Relaxed point defects in K2NiSb2 (Cmcm)

Each is one defect in a periodic cell, named by the atoms that it adds and removes. Nearby atoms may have rearranged, and its site needn't be the most stable one. Unless it was free, the lattice is the bulk crystal's, which may come from another functional.

One Ni vacancy (K24Ni11Sb24), relaxed in r2SCAN:
59
Lattice="0 0 12.3366 -10.7727 -7.0571 0 21.5453 0 0" pbc="T T T"
Ni 7.246 0 0
Ni 14.329 0 0
Sb 12.147 -5.956 1.301
Sb -4.99 -5.67 1.526
Sb 2.148 -5.595 1.511
Sb 4.949 -5.595 1.517
K 7.245 -2.822 1.536
K -0.059 -2.679 1.501
K 10.727 -1.426 1.543
K 17.906 -1.399 1.517
Sb -2.189 -5.601 1.57
Sb 9.426 -5.61 1.613
K 14.29 -2.875 1.551
K 3.709 -1.613 1.573
Ni 3.547 -7.048 3.034
Ni 0.068 -0.011 3.115
Ni 7.186 -0.006 3.093
K -7.192 -5.688 4.603
K 0.031 -5.539 4.616
K 7.176 -5.531 4.61
K 3.605 -4.297 4.649
K -3.596 -4.223 4.616
K 10.793 -4.248 4.602
Sb 1.417 -1.526 4.608
Sb 5.794 -1.481 4.612
Sb 12.941 -1.416 4.593
Sb 15.745 -1.368 4.599
Sb 8.595 -1.38 4.667
Sb -1.38 -1.345 4.694
Ni 0.181 0 6.168
Ni 7.105 0 6.168
Ni 14.314 0 6.168
Sb 9.392 -5.712 7.642
Sb -2.178 -5.677 7.669
Sb 4.972 -5.69 7.738
Sb -4.979 -5.577 7.725
Sb 2.168 -5.641 7.744
Sb 12.19 -5.531 7.728
K 0.021 -2.809 7.735
K 7.176 -2.835 7.721
K 14.378 -2.76 7.687
K 10.804 -1.519 7.72
K 17.948 -1.526 7.726
K 3.581 -1.369 7.734
Ni -3.586 -7.052 9.244
Ni -10.705 -7.046 9.222
Ni 14.32 -0.01 9.302
Sb -1.346 -1.447 10.723
K 7.134 -5.658 10.82
K -0.046 -5.631 10.793
K -7.063 -5.444 10.763
K 10.714 -4.378 10.836
K -3.528 -4.235 10.8
K 3.517 -4.182 10.785
Sb 8.583 -1.456 10.766
Sb 12.921 -1.462 10.825
Sb 15.722 -1.462 10.82
Sb 5.783 -1.387 10.811
Sb 1.374 -1.101 11.035
